Relaxed surfaces of V4N5 (I4/m)

Miller indices refer to the conventional cell with roughly a = 6.4 Å, c = 4.0 Å. A slab's termination, or an adsorbate's site, needn't be the most stable one. Unless it was free, the lattice is the bulk crystal's, which may come from another functional.

A (310) slab (30 N and 24 V atoms), relaxed in r2SCAN:
54
Lattice="3.9774 0 0 1.9887 10.0906 0 0 0 24.8346" pbc="T T F"
N 3.977 0.012 7.211
N 1.989 1.948 7.299
N 3.977 3.988 7.301
N 1.989 6.166 7.317
N 3.977 8.08 7.292
V 3.977 5.804 7.437
V 3.977 2.091 7.499
V 1.989 8.19 7.542
V 3.977 10.075 7.574
V 3.977 4.075 9.233
V 1.989 2.045 9.311
N 3.977 6.098 9.318
N 1.989 0.034 9.379
N 3.977 2.061 9.389
N 1.989 4.013 9.407
V 1.989 5.955 9.361
N 1.989 8.075 9.355
V 3.977 8.148 9.444
V 1.989 0.045 11.272
N 1.989 2.052 11.375
N 3.977 3.98 11.369
N 1.989 6.029 11.383
V 1.989 7.981 11.364
N 3.977 8.103 11.436
V 1.989 4.109 11.502
N 1.989 10.058 11.459
V 3.977 1.955 11.568
V 3.977 3.964 13.332
V 1.989 6.117 13.266
N 1.989 8.105 13.376
N 3.977 10.06 13.399
V 3.977 0.091 13.471
N 3.977 2.043 13.451
N 1.989 4.093 13.465
N 3.977 6.02 13.46
V 3.977 8.028 13.563
N 3.977 4.06 15.428
N 1.989 6.011 15.446
V 3.977 10.015 15.391
N 1.989 1.974 15.516
V 3.977 2.118 15.473
V 3.977 6.028 15.523
N 3.977 8.038 15.455
N 1.989 10.088 15.479
V 1.989 3.997 15.602
V 1.989 5.981 17.335
V 3.977 8.088 17.26
V 1.989 9.973 17.293
V 1.989 2.268 17.398
N 3.977 1.906 17.517
N 1.989 4.085 17.534
N 3.977 6.124 17.535
N 3.977 10.083 17.543
N 1.989 8.06 17.624
